Relaxed crystal structures

Ga2HfSe4 (R3m), relaxed in r2SCAN:
{"group": "R3m", "cell": {"a": 3.773, "c": 44.329}, "sites": [["Hf", "3a", 0, 0, 0], ["Se", "3a", 0, 0, 0.2983], ["Se", "3a", 0, 0, 0.7017], ["Se", "3a", 0, 0, 0.4467], ["Se", "3a", 0, 0, 0.5537], ["Ga", "3a", 0, 0, 0.806], ["Ga", "3a", 0, 0, 0.8611]]}

Ga2ZrSe2S2 (R3m), relaxed in r2SCAN:
{"group": "R3m", "cell": {"a": 3.733, "c": 43.188}, "sites": [["Zr", "3a", 0, 0, 0], ["S", "3a", 0, 0, 0.3005], ["S", "3a", 0, 0, 0.6995], ["Se", "3a", 0, 0, 0.4449], ["Se", "3a", 0, 0, 0.5555], ["Ga", "3a", 0, 0, 0.8053], ["Ga", "3a", 0, 0, 0.8617]]}

Ga2HfSe2S2 (R3m), relaxed in r2SCAN:
{"group": "R3m", "cell": {"a": 3.712, "c": 43.413}, "sites": [["Hf", "3a", 0, 0, 0], ["S", "3a", 0, 0, 0.301], ["S", "3a", 0, 0, 0.699], ["Se", "3a", 0, 0, 0.4448], ["Se", "3a", 0, 0, 0.5553], ["Ga", "3a", 0, 0, 0.8053], ["Ga", "3a", 0, 0, 0.8615]]}

GaHfOSe2 (R3m), relaxed in r2SCAN:
{"group": "R3m", "cell": {"a": 3.698, "c": 53.661}, "sites": [["Hf", "3a", 0, 0, 0.6932], ["Hf", "3a", 0, 0, 0.3072], ["O", "3a", 0, 0, 0.3469], ["O", "3a", 0, 0, 0.6535], ["Se", "3a", 0, 0, 0.0565], ["Se", "3a", 0, 0, 0.9438], ["Se", "3a", 0, 0, 0.4554], ["Se", "3a", 0, 0, 0.545], ["Ga", "3a", 0, 0, 0.1442], ["Ga", "3a", 0, 0, 0.1896]]}

Ga2HfSe2S2 (P-3m1), relaxed in r2SCAN:
{"group": "P-3m1", "cell": {"a": 3.713, "c": 28.987}, "sites": [["Hf", "2c", 0, 0, 0.105], ["S", "2d", "1/3", "2/3", 0.0566], ["S", "2d", "1/3", "2/3", 0.8466], ["Se", "2d", "1/3", "2/3", 0.272], ["Se", "2d", "1/3", "2/3", 0.4374], ["Ga", "2d", "1/3", "2/3", 0.6873], ["Ga", "2d", "1/3", "2/3", 0.6033]]}

Ga3HfSe3S2 (P3m1), relaxed in r2SCAN:
{"group": "P3m1", "cell": {"a": 3.725, "c": 37.344}, "sites": [["Hf", "1a", 0, 0, 0.0814], ["Hf", "1a", 0, 0, 0.9187], ["S", "1b", "1/3", "2/3", 0.044], ["S", "1c", "2/3", "1/3", 0.1188], ["S", "1c", "2/3", "1/3", 0.9561], ["S", "1b", "1/3", "2/3", 0.8812], ["Se", "1b", "1/3", "2/3", 0.2106], ["Se", "1b", "1/3", "2/3", 0.3388], ["Se", "1a", 0, 0, 0.4358], ["Se", "1a", 0, 0, 0.564], ["Se", "1c", "2/3", "1/3", 0.661], ["Se", "1c", "2/3", "1/3", 0.7892], ["Ga", "1a", 0, 0, 0.2421], ["Ga", "1a", 0, 0, 0.3073], ["Ga", "1c", "2/3", "1/3", 0.4673], ["Ga", "1c", "2/3", "1/3", 0.5325], ["Ga", "1b", "1/3", "2/3", 0.6925], ["Ga", "1b", "1/3", "2/3", 0.7577]]}
